Relaxed surfaces of Y2Cu16Al (R3m)

Miller indices refer to the conventional cell with roughly a = 8.6 Å, c = 12.6 Å. A slab's termination, or an adsorbate's site, needn't be the most stable one. Unless it was free, the lattice is the bulk crystal's, which may come from another functional.

A (10-10) slab (4 Al, 64 Cu and 8 Y atoms), relaxed in RPBE with the first 38 atoms held:
76
Lattice="8.6628 0 0 0 12.7412 0 0 0 24.3381" pbc="T T F"
Cu 1.291 8.227 6.603
Cu 7.372 8.227 6.603
Cu 1.81 4.09 6.687
Cu 6.853 4.09 6.687
Cu 0 10.329 6.744
Cu 0 2.197 6.828
Al 4.331 5.22 6.807
Cu 0 5.995 6.774
Cu 4.331 2.812 6.862
Y 4.331 8.403 6.906
Y 4.331 12.484 6.935
Cu 1.227 12.499 7.053
Cu 7.436 12.499 7.053
Cu 2.205 1.878 7.832
Cu 6.458 1.878 7.832
Cu 2.223 6.309 7.844
Cu 6.44 6.309 7.844
Cu 2.224 10.278 7.825
Cu 6.439 10.278 7.825
Cu 3.049 4.017 8.901
Cu 5.614 4.017 8.901
Al 0 1.014 9.18
Cu 4.331 1.733 9.177
Y 0 4.23 9.18
Cu 4.331 6.144 9.169
Y 0 8.179 9.18
Cu 4.331 10.571 9.178
Cu 0 11.259 9.18
Cu 2.565 12.511 9.181
Cu 6.098 12.511 9.181
Cu 3.049 8.264 9.46
Cu 5.614 8.264 9.46
Cu 2.168 2.077 10.432
Cu 6.495 2.077 10.432
Cu 2.169 5.98 10.433
Cu 6.494 5.98 10.433
Cu 2.176 10.391 10.437
Cu 6.487 10.391 10.437
Cu 1.294 12.513 11.403
Cu 7.369 12.513 11.403
Cu 0 1.894 11.631
Y 4.331 3.936 11.703
Cu 0 6.333 11.667
Cu 4.331 7.012 11.707
Cu 1.802 8.253 11.679
Cu 6.861 8.253 11.679
Al 4.331 9.495 11.69
Cu 0 10.219 11.652
Y 4.331 12.725 11.655
Cu 1.289 4.025 11.946
Cu 7.374 4.025 11.946
Cu 2.192 1.771 12.938
Cu 6.471 1.771 12.938
Cu 2.215 6.126 12.924
Cu 6.448 6.126 12.924
Cu 2.179 10.564 12.91
Cu 6.484 10.564 12.91
Cu 3.063 8.277 13.969
Cu 5.599 8.277 13.969
Cu 0 2.793 14.05
Al 0 5.242 14.11
Y 0 8.445 14.053
Y 0 12.403 14.083
Cu 4.331 5.911 14.25
Cu 4.331 10.451 14.181
Cu 4.331 2.057 14.254
Cu 2.472 3.994 14.279
Cu 6.191 3.994 14.279
Cu 3.016 12.552 14.4
Cu 5.647 12.552 14.4
Cu 1.943 6.398 15.292
Cu 6.719 6.398 15.292
Cu 1.986 10.33 15.301
Cu 6.677 10.33 15.301
Cu 1.851 1.77 15.364
Cu 6.812 1.77 15.364

A (10-10) slab (4 Al, 64 Cu and 8 Y atoms), relaxed in RPBE with the first 38 atoms held:
76
Lattice="8.6628 0 0 0 12.7412 0 0 0 24.3381" pbc="T T F"
Cu 1.871 1.78 6.471
Cu 6.792 1.78 6.471
Cu 1.969 6.394 6.533
Cu 6.693 6.394 6.533
Cu 1.996 10.32 6.519
Cu 6.666 10.32 6.519
Cu 3.018 12.546 7.418
Cu 5.644 12.546 7.418
Cu 4.331 2.051 7.613
Cu 2.484 3.991 7.575
Cu 6.179 3.991 7.575
Cu 4.331 5.915 7.641
Al 0 5.235 7.687
Cu 4.331 10.448 7.663
Y 0 12.402 7.734
Cu 0 2.791 7.762
Y 0 8.437 7.763
Cu 3.064 8.277 7.883
Cu 5.599 8.277 7.883
Cu 2.162 1.733 8.905
Cu 6.5 1.733 8.905
Cu 2.156 6.144 8.901
Cu 6.507 6.144 8.901
Cu 2.163 10.571 8.905
Cu 6.5 10.571 8.905
Cu 1.282 4.017 9.878
Cu 7.381 4.017 9.878
Cu 0 1.897 10.169
Y 4.331 3.932 10.157
Cu 0 6.324 10.16
Cu 4.331 7.012 10.157
Cu 1.767 8.264 10.157
Cu 6.896 8.264 10.157
Al 4.331 9.509 10.157
Cu 0 10.227 10.161
Y 4.331 12.724 10.157
Cu 1.283 12.511 10.437
Cu 7.38 12.511 10.437
Cu 2.148 2.074 11.408
Cu 6.514 2.074 11.408
Cu 2.141 5.981 11.41
Cu 6.522 5.981 11.41
Cu 2.175 10.392 11.412
Cu 6.488 10.392 11.412
Cu 3.038 8.259 12.356
Cu 5.625 8.259 12.356
Cu 4.331 1.72 12.598
Cu 4.331 6.14 12.577
Cu 0 11.262 12.631
Cu 2.535 12.528 12.642
Cu 6.128 12.528 12.642
Al 0 1.03 12.66
Y 0 4.214 12.712
Y 0 8.179 12.661
Cu 4.331 10.566 12.664
Cu 3.022 4.002 12.855
Cu 5.64 4.002 12.855
Cu 2.203 1.883 13.995
Cu 6.459 1.883 13.995
Cu 2.227 6.31 13.973
Cu 6.436 6.31 13.973
Cu 2.223 10.283 14.009
Cu 6.44 10.283 14.009
Cu 1.226 12.503 14.781
Cu 7.437 12.503 14.781
Cu 4.331 2.816 14.92
Y 4.331 8.4 14.908
Y 4.331 12.492 14.877
Cu 0 2.209 15.02
Al 4.331 5.217 14.953
Cu 1.844 4.095 15.138
Cu 6.819 4.095 15.138
Cu 0 5.991 15.072
Cu 0 10.33 15.085
Cu 1.292 8.227 15.229
Cu 7.37 8.227 15.229

A (10-10) slab with H added as an adsorbate (4 Al, 64 Cu, 1 H and 8 Y atoms), relaxed in RPBE with the first 38 atoms held:
77
Lattice="8.6628 0 0 0 12.7412 0 0 0 24.3381" pbc="T T F"
Cu 1.291 8.227 6.603
Cu 7.372 8.227 6.603
Cu 1.81 4.09 6.687
Cu 6.853 4.09 6.687
Cu 0 10.329 6.744
Cu 0 2.197 6.828
Al 4.331 5.22 6.807
Cu 0 5.995 6.774
Cu 4.331 2.812 6.862
Y 4.331 8.403 6.906
Y 4.331 12.484 6.935
Cu 1.227 12.499 7.053
Cu 7.436 12.499 7.053
Cu 2.205 1.878 7.832
Cu 6.458 1.878 7.832
Cu 2.223 6.309 7.844
Cu 6.44 6.309 7.844
Cu 2.224 10.278 7.825
Cu 6.439 10.278 7.825
Cu 3.049 4.017 8.901
Cu 5.614 4.017 8.901
Al 0 1.014 9.18
Cu 4.331 1.733 9.177
Y 0 4.23 9.18
Cu 4.331 6.144 9.169
Y 0 8.179 9.18
Cu 4.331 10.571 9.178
Cu 0 11.259 9.18
Cu 2.565 12.511 9.181
Cu 6.098 12.511 9.181
Cu 3.049 8.264 9.46
Cu 5.614 8.264 9.46
Cu 2.168 2.077 10.432
Cu 6.495 2.077 10.432
Cu 2.169 5.98 10.433
Cu 6.494 5.98 10.433
Cu 2.176 10.391 10.437
Cu 6.487 10.391 10.437
Cu 1.29 12.508 11.406
Cu 7.372 12.508 11.406
Cu 0 1.89 11.634
Y 4.331 3.937 11.717
Cu 0 6.321 11.664
Cu 4.331 7.013 11.735
Cu 1.8 8.253 11.691
Cu 6.862 8.253 11.691
Al 4.331 9.492 11.682
Cu 0 10.226 11.686
Y 4.331 12.734 11.653
Cu 1.287 4.018 11.958
Cu 7.376 4.018 11.958
Cu 2.185 1.754 12.945
Cu 6.477 1.754 12.945
Cu 2.216 6.117 12.932
Cu 6.447 6.117 12.932
Cu 2.239 10.568 12.895
Cu 6.424 10.568 12.895
Cu 3.058 8.273 13.984
Cu 5.605 8.273 13.984
Cu 0 2.781 14.056
Al 0 5.229 14.125
Y 0 8.428 14.069
Y 0 12.363 14.092
Cu 4.331 2.058 14.268
Cu 2.47 3.98 14.289
Cu 6.192 3.98 14.289
Cu 4.331 5.883 14.254
Cu 4.331 10.425 14.289
Cu 3.022 12.541 14.409
Cu 5.64 12.541 14.409
Cu 1.953 6.378 15.299
Cu 6.71 6.378 15.299
Cu 1.886 10.307 15.278
Cu 6.777 10.307 15.278
Cu 1.842 1.749 15.367
Cu 6.821 1.749 15.367
H 0 10.343 15.546

A (10-10) slab with H added as an adsorbate (4 Al, 64 Cu, 1 H and 8 Y atoms), relaxed in RPBE with the first 38 atoms held:
77
Lattice="8.6628 0 0 0 12.7412 0 0 0 24.3381" pbc="T T F"
Cu 1.871 1.78 6.471
Cu 6.792 1.78 6.471
Cu 1.969 6.394 6.533
Cu 6.693 6.394 6.533
Cu 1.996 10.32 6.519
Cu 6.666 10.32 6.519
Cu 3.018 12.546 7.418
Cu 5.644 12.546 7.418
Cu 4.331 2.051 7.613
Cu 2.484 3.991 7.575
Cu 6.179 3.991 7.575
Cu 4.331 5.915 7.641
Al 0 5.235 7.687
Cu 4.331 10.448 7.663
Y 0 12.402 7.734
Cu 0 2.791 7.762
Y 0 8.437 7.763
Cu 3.064 8.277 7.883
Cu 5.599 8.277 7.883
Cu 2.162 1.733 8.905
Cu 6.5 1.733 8.905
Cu 2.156 6.144 8.901
Cu 6.507 6.144 8.901
Cu 2.163 10.571 8.905
Cu 6.5 10.571 8.905
Cu 1.282 4.017 9.878
Cu 7.381 4.017 9.878
Cu 0 1.897 10.169
Y 4.331 3.932 10.157
Cu 0 6.324 10.16
Cu 4.331 7.012 10.157
Cu 1.767 8.264 10.157
Cu 6.896 8.264 10.157
Al 4.331 9.509 10.157
Cu 0 10.227 10.161
Y 4.331 12.724 10.157
Cu 1.283 12.511 10.437
Cu 7.38 12.511 10.437
Cu 2.156 2.068 11.415
Cu 6.507 2.068 11.415
Cu 2.134 5.984 11.418
Cu 6.529 5.984 11.418
Cu 2.188 10.398 11.382
Cu 6.475 10.398 11.382
Cu 3.045 8.263 12.384
Cu 5.618 8.263 12.384
Cu 4.331 1.72 12.628
Cu 4.331 6.137 12.571
Cu 4.331 10.557 12.649
Cu 0 11.272 12.594
Al 0 1.041 12.657
Y 0 4.202 12.726
Y 0 8.157 12.659
Cu 2.58 12.524 12.655
Cu 6.083 12.524 12.655
Cu 3.027 3.999 12.872
Cu 5.636 3.999 12.872
Cu 2.15 10.26 13.911
Cu 6.512 10.26 13.911
Cu 2.214 1.873 14.016
Cu 6.449 1.873 14.016
Cu 2.24 6.315 13.978
Cu 6.423 6.315 13.978
Cu 1.222 12.496 14.751
Cu 7.441 12.496 14.751
Cu 0 2.222 15.017
Cu 4.331 2.809 14.951
Al 4.331 5.239 14.95
Y 4.331 8.592 15.027
Y 4.331 12.313 15.014
Cu 1.847 4.097 15.144
Cu 6.815 4.097 15.144
Cu 0 5.972 15.077
Cu 0 10.328 15.077
Cu 1.279 8.211 15.209
Cu 7.384 8.211 15.209
H 4.331 10.461 16.161

A (10-10) slab with H added as an adsorbate (4 Al, 64 Cu, 1 H and 8 Y atoms), relaxed in RPBE with the first 38 atoms held:
77
Lattice="8.6628 0 0 0 12.7412 0 0 0 24.3381" pbc="T T F"
Cu 1.871 1.78 6.471
Cu 6.792 1.78 6.471
Cu 1.969 6.394 6.533
Cu 6.693 6.394 6.533
Cu 1.996 10.32 6.519
Cu 6.666 10.32 6.519
Cu 3.018 12.546 7.418
Cu 5.644 12.546 7.418
Cu 4.331 2.051 7.613
Cu 2.484 3.991 7.575
Cu 6.179 3.991 7.575
Cu 4.331 5.915 7.641
Al 0 5.235 7.687
Cu 4.331 10.448 7.663
Y 0 12.402 7.734
Cu 0 2.791 7.762
Y 0 8.437 7.763
Cu 3.064 8.277 7.883
Cu 5.599 8.277 7.883
Cu 2.162 1.733 8.905
Cu 6.5 1.733 8.905
Cu 2.156 6.144 8.901
Cu 6.507 6.144 8.901
Cu 2.163 10.571 8.905
Cu 6.5 10.571 8.905
Cu 1.282 4.017 9.878
Cu 7.381 4.017 9.878
Cu 0 1.897 10.169
Y 4.331 3.932 10.157
Cu 0 6.324 10.16
Cu 4.331 7.012 10.157
Cu 1.767 8.264 10.157
Cu 6.896 8.264 10.157
Al 4.331 9.509 10.157
Cu 0 10.227 10.161
Y 4.331 12.724 10.157
Cu 1.283 12.511 10.437
Cu 7.38 12.511 10.437
Cu 2.15 2.067 11.411
Cu 6.503 2.066 11.407
Cu 2.131 5.987 11.417
Cu 6.527 5.978 11.413
Cu 2.16 10.383 11.44
Cu 6.513 10.389 11.404
Cu 3.035 8.264 12.39
Cu 5.618 8.258 12.355
Cu 4.327 1.714 12.612
Cu 4.328 6.138 12.575
Cu 4.334 10.568 12.591
Cu 6.113 12.516 12.644
Al 8.636 1.036 12.65
Y 8.661 4.199 12.723
Y 0.003 8.172 12.667
Cu 0.032 11.264 12.655
Cu 2.533 12.521 12.65
Cu 3.022 3.997 12.859
Cu 5.632 3.994 12.862
Cu 6.458 10.254 13.95
Cu 2.198 1.877 14.003
Cu 6.446 1.869 14.006
Cu 2.226 6.302 13.977
Cu 6.432 6.296 13.965
Cu 2.249 10.278 14.104
Cu 1.148 12.536 14.747
Cu 7.377 12.476 14.8
Cu 4.32 2.793 14.941
Al 4.325 5.206 14.94
Y 4.346 8.432 14.938
Y 4.3 12.409 14.902
Cu 8.65 2.23 15.02
Cu 1.847 4.086 15.142
Cu 6.792 4.084 15.145
Cu 8.65 5.943 15.082
Cu 8.633 10.314 15.084
Cu 1.24 8.174 15.228
Cu 7.359 8.198 15.224
H 3.423 10.407 15.488
